Relaxed surfaces of CdNiO3 (R-3)

Miller indices refer to the conventional cell with roughly a = 5.0 Å, c = 14.9 Å. A slab's termination, or an adsorbate's site, needn't be the most stable one. Unless it was free, the lattice is the bulk crystal's, which may come from another functional.

A (10-17) slab (12 Cd, 12 Ni and 36 O atoms), relaxed in r2SCAN+U:
60
Lattice="5.0452 0 0 -2.5226 11.3228 0 0 0 25.5436" pbc="T T F"
O 0.979 2.037 7.177
Cd 0.028 3.834 7.714
O 2.975 9.222 7.69
Ni 0.167 0.578 7.851
O 2.978 3.714 7.952
O 1.975 10.229 8.005
Ni 2.471 1.997 8.306
O 1.786 0.343 8.735
O 1.091 5.313 8.753
Cd -0.063 9.623 8.77
O 4.059 1.448 8.989
O 3.616 5.989 9.078
Cd 2.531 7.742 9.275
Ni 2.573 4.549 9.594
O 1.934 2.804 9.944
O 0.512 7.699 9.906
Ni 0.048 5.883 10.169
O -0.835 4.278 10.551
O -1.526 9.098 10.675
Cd -0.016 2.269 10.779
Cd 2.531 0.607 10.941
O 1.608 5.308 11.056
O 0.938 9.995 11.084
Ni -0.014 8.454 11.56
O 0.58 0.255 11.849
O -0.597 6.66 11.77
Ni 2.517 9.801 12.087
O 3.529 1.694 12.55
O 1.591 8.238 12.537
Cd -0.003 4.556 12.788
Cd 2.526 6.288 12.756
O 0.931 2.605 13.006
O -1.006 9.15 12.994
Ni 0.005 1.043 13.457
O 1.942 10.589 13.695
O 3.12 4.184 13.774
Ni 2.536 2.389 13.984
O 1.585 0.848 14.459
O 0.915 5.535 14.488
Cd -0.008 10.237 14.602
Cd 2.539 8.574 14.765
O 4.048 1.745 14.869
O 3.358 6.566 14.992
Ni 2.475 4.961 15.374
O 2.011 3.144 15.638
O 0.589 8.039 15.6
Ni -0.051 6.295 15.95
Cd -0.009 3.101 16.269
O 3.952 4.854 16.466
O -1.537 9.395 16.555
Cd 2.585 1.221 16.774
O 1.431 5.531 16.79
O 0.736 10.5 16.809
Ni 0.051 8.847 17.237
O 0.548 0.615 17.539
O -0.455 7.129 17.592
Ni 2.356 10.266 17.693
Cd 2.495 7.009 17.83
O 4.593 1.621 17.853
O 1.543 8.806 18.366

A (0001) slab (6 Cd, 6 Ni and 18 O atoms), relaxed in r2SCAN+U:
30
Lattice="5.0452 0 0 -2.5226 4.3692 0 0 0 28.1862" pbc="T T F"
Cd 0 0 7.713
O 2.055 0.015 8.058
O 4.004 1.773 8.058
O 1.508 2.582 8.058
Ni 2.523 1.456 9.147
Ni 0 2.913 9.086
O 0.913 1.658 10.149
O -1.543 2.749 10.149
O 0.63 4.331 10.149
Cd 0 0 11.203
Cd 0 2.913 12.064
O 1.512 0.2 13.056
O 4.116 1.209 13.056
O 1.94 2.96 13.056
Ni 2.523 1.456 14.03
Ni 0 0 14.156
O 3.452 0.247 15.13
O 1.011 1.256 15.13
O 3.105 2.866 15.13
Cd 0 2.913 16.122
Cd 2.523 1.456 16.983
O -0.63 1.495 18.037
O 1.543 3.077 18.037
O -0.913 4.167 18.037
Ni 0 0 19.039
Ni 0 2.913 19.1
O 0.467 1.441 20.128
O -1.508 3.244 20.128
O 1.041 4.053 20.128
Cd 2.523 1.456 20.473

A (10-14) slab (8 Cd, 8 Ni and 24 O atoms), relaxed in r2SCAN+U with the first 16 atoms held:
40
Lattice="5.0452 0 0 0 7.6294 0 0 0 25.1834" pbc="T T F"
Cd 0 6.048 10.56
Cd 2.523 0.159 10.758
Ni 2.523 3.697 11.084
O 1.589 2.073 11.15
O 3.093 5.481 11.306
O 4.027 2.827 11.788
O 1.019 6.716 12.351
O 1.952 4.062 12.833
O 3.456 7.47 12.989
Ni 2.523 5.846 13.055
Cd 2.523 1.755 13.381
Cd 0 3.495 13.579
Ni 0 7.034 13.905
O 4.111 5.409 13.972
O 0.57 1.188 14.128
O 1.504 6.163 14.609
O 3.41 0.652 7.268
O 2.212 4.833 7.252
Ni 2.657 6.602 7.6
Cd 2.618 2.575 7.762
Cd 0.209 4.407 7.95
Ni 4.964 0.372 8.291
O 4.304 6.286 8.304
O 0.515 2.161 8.399
O 1.483 7.223 8.859
O 3.551 3.373 9.538
O 4.501 0.731 10.118
Ni 0.001 2.517 10.242
O 0.933 4.137 10.2
O 3.499 2.432 15.164
O 4.512 7.359 15.703
O 0.845 3.211 15.816
Ni 5 1.584 15.898
Cd 0.015 5.143 16.271
Cd 2.501 7.121 16.329
Ni 2.478 2.673 16.654
O 1.454 1.193 16.863
O 3.11 4.351 17.172
O 3.951 1.89 17.377
O 2.07 5.271 17.419

A (11-20) slab (10 Cd, 10 Ni and 30 O atoms), relaxed in r2SCAN+U with the first 20 atoms held:
50
Lattice="5.7231 0 0 1.2755 7.522 0 0 0 26.9083" pbc="T T F"
Cd 4.563 1.006 11.217
Ni 1.43 2.537 11.217
Ni 5.569 4.985 11.217
Cd 2.435 6.516 11.217
O 1.509 4.333 11.787
O 2.909 1.964 12.235
O 5.906 6.575 12.151
O 0.59 1.797 12.721
O 4.592 4.708 12.805
O 3.266 6.95 13.169
Ni 2.07 1.224 13.739
Cd 4.659 2.755 13.739
Cd 2.339 4.767 13.739
Ni 4.929 6.298 13.739
O 3.732 0.572 14.309
O 2.407 2.814 14.673
O 6.408 5.725 14.758
O 4.089 5.558 15.243
O 1.093 0.947 15.328
O 5.49 3.189 15.692
O 1.937 2.049 7.106
O 0.691 1.718 7.601
O 4.401 4.797 7.886
O 3.181 6.95 8.236
Cd 2.247 4.807 8.465
Cd 4.687 2.806 8.647
Ni 2.014 1.194 8.774
Ni 4.755 6.308 8.837
O 3.776 0.64 9.175
O 2.33 2.866 9.569
O 6.374 5.703 9.649
O 4.072 5.524 10.298
O 1.087 0.938 10.365
O 5.488 3.179 10.642
Cd 4.65 0.96 16.242
Ni 1.413 2.548 16.242
Ni 5.614 4.977 16.257
Cd 2.593 6.567 16.41
O 1.528 4.314 16.822
O 2.906 1.929 17.128
O 6.17 6.514 17.197
O 0.575 1.856 17.791
O 4.578 4.768 17.866
Ni 4.803 6.529 18.412
Ni 2.155 1.284 18.658
O 3.01 6.902 18.72
Cd 4.621 2.755 18.796
Cd 2.252 4.816 18.806
O 3.766 0.649 19.146
O 2.512 2.851 19.57
